Relaxed structures from a DFT study of pyridine adsorbed on bare Si(100), with buckled dimers (p(2×2))

They can include metastable forms and reference structures, such as a clean host or a free molecule. Learned potentials proposed many of the starting structures, and made any amorphous part.

A slab (C5H21NSi56), relaxed in r2SCAN+rVV10 with the first 32 atoms held:
83
Lattice="10.8715 0 0 0 10.8715 0 0 0 30" pbc="T T F"
H 0.814 0.797 5.007
H 6.227 0.815 5
H 1.92 1.904 5.007
H 7.338 1.927 5
H 3.515 3.532 5.007
H 8.969 3.509 5
H 4.622 4.638 5.007
H 10.08 4.62 5
H 6.25 6.233 5.007
H 0.791 6.251 5
H 7.356 7.339 5.007
H 1.903 7.362 5
H 3.533 8.945 5
H 8.951 8.968 5.007
H 4.644 10.056 5
H 10.057 10.074 5.007
Si 0 0 5.929
Si 5.436 0 5.929
Si 2.718 2.718 5.929
Si 8.154 2.718 5.929
Si 0 5.436 5.929
Si 5.436 5.436 5.929
Si 2.718 8.154 5.929
Si 8.154 8.154 5.929
Si 4.077 1.359 7.287
Si 9.513 1.359 7.287
Si 1.359 4.077 7.287
Si 6.795 4.077 7.287
Si 4.077 6.795 7.287
Si 9.513 6.795 7.287
Si 1.359 9.513 7.287
Si 6.795 9.513 7.287
Si 8.143 0.012 8.644
Si 5.483 2.671 8.639
Si 10.827 2.764 8.644
Si 2.708 5.446 8.646
Si 8.166 5.428 8.645
Si 0.045 8.11 8.643
Si 5.392 8.197 8.645
Si 2.728 10.858 8.643
Si 1.343 1.38 9.901
Si 4.101 4.051 9.899
Si 6.771 6.811 9.908
Si 9.531 9.492 9.903
Si 6.816 1.339 10.099
Si 9.493 4.101 10.101
Si 1.377 6.775 10.1
Si 4.055 9.532 10.1
Si 10.865 0.007 11.225
Si 2.718 2.715 11.22
Si 5.432 5.434 11.225
Si 8.151 8.157 11.231
Si 5.427 0.008 11.504
Si 8.142 2.732 11.505
Si 0.004 5.435 11.514
Si 2.72 8.149 11.509
Si 1.41 3.936 12.727
Si 4.218 6.75 12.735
Si 9.654 1.377 12.754
Si 4.091 1.529 12.764
Si 6.624 4.072 12.77
Si 9.503 6.94 12.763
Si 6.777 9.367 12.758
Si 1.21 9.523 12.752
Si 2.032 0.715 13.469
Si 7.434 6.131 13.484
Si 8.827 10.197 13.486
Si 3.317 4.845 13.799
Si 0.461 2.29 14.172
Si 5.859 7.7 14.191
Si 10.401 8.626 14.191
Si 4.995 3.162 14.256
H 2.445 7.351 14.93
N 2.642 5.368 15.487
C 2.256 6.638 15.722
H 2.761 3.423 16.177
C 2.42 4.419 16.424
C 1.642 7 16.903
H 1.336 8.028 17.037
C 1.806 4.723 17.621
C 1.413 6.031 17.871
H 1.638 3.932 18.339
H 0.928 6.291 18.803

A slab (C5H21NSi56), relaxed in r2SCAN+rVV10 with the first 32 atoms held:
83
Lattice="10.8715 0 0 0 10.8715 0 0 0 30" pbc="T T F"
H 0.814 0.797 5.007
H 6.227 0.815 5
H 1.92 1.904 5.007
H 7.338 1.927 5
H 3.515 3.532 5.007
H 8.969 3.509 5
H 4.622 4.638 5.007
H 10.08 4.62 5
H 6.25 6.233 5.007
H 0.791 6.251 5
H 7.356 7.339 5.007
H 1.903 7.362 5
H 3.533 8.945 5
H 8.951 8.968 5.007
H 4.644 10.056 5
H 10.057 10.074 5.007
Si 0 0 5.929
Si 5.436 0 5.929
Si 2.718 2.718 5.929
Si 8.154 2.718 5.929
Si 0 5.436 5.929
Si 5.436 5.436 5.929
Si 2.718 8.154 5.929
Si 8.154 8.154 5.929
Si 4.077 1.359 7.287
Si 9.513 1.359 7.287
Si 1.359 4.077 7.287
Si 6.795 4.077 7.287
Si 4.077 6.795 7.287
Si 9.513 6.795 7.287
Si 1.359 9.513 7.287
Si 6.795 9.513 7.287
Si 8.136 0.043 8.639
Si 8.172 5.397 8.633
Si 0.063 8.113 8.635
Si 5.372 8.198 8.63
Si 5.469 2.716 8.655
Si 10.84 2.714 8.652
Si 2.736 5.444 8.655
Si 2.697 10.864 8.653
Si 6.742 6.776 9.846
Si 9.568 9.538 9.856
Si 1.31 1.332 9.991
Si 4.125 4.1 9.985
Si 6.812 1.398 10.093
Si 9.496 4.038 10.075
Si 1.416 6.783 10.087
Si 4.018 9.527 10.08
Si 8.155 8.155 11.009
Si 2.719 2.717 11.248
Si 5.498 5.476 11.349
Si 5.375 0.055 11.407
Si 0.057 5.366 11.397
Si 10.81 10.833 11.373
Si 8.15 2.738 11.57
Si 2.719 8.16 11.559
Si 9.414 6.799 12.411
Si 6.862 9.459 12.425
Si 4.058 1.5 12.772
Si 1.383 3.939 12.769
Si 9.575 1.329 12.88
Si 6.741 4.167 12.886
Si 4.232 6.847 12.878
Si 1.214 9.454 12.917
Si 1.986 0.702 13.53
Si 3.45 4.744 13.539
Si 10.005 8.559 13.791
Si 8.49 10.306 13.836
Si 7.793 6.069 13.899
Si 6.173 7.801 13.89
Si 0.442 2.285 14.202
Si 5.003 3.168 14.186
N 9.067 8.128 15.251
C 8.081 9.219 15.484
C 8.661 6.755 15.599
C 6.633 8.642 15.607
H 9.541 6.155 15.829
H 5.943 9.459 15.829
H 8.3 9.749 16.417
C 7.631 6.694 16.667
C 6.64 7.595 16.672
H 7.68 5.885 17.386
H 5.847 7.569 17.41
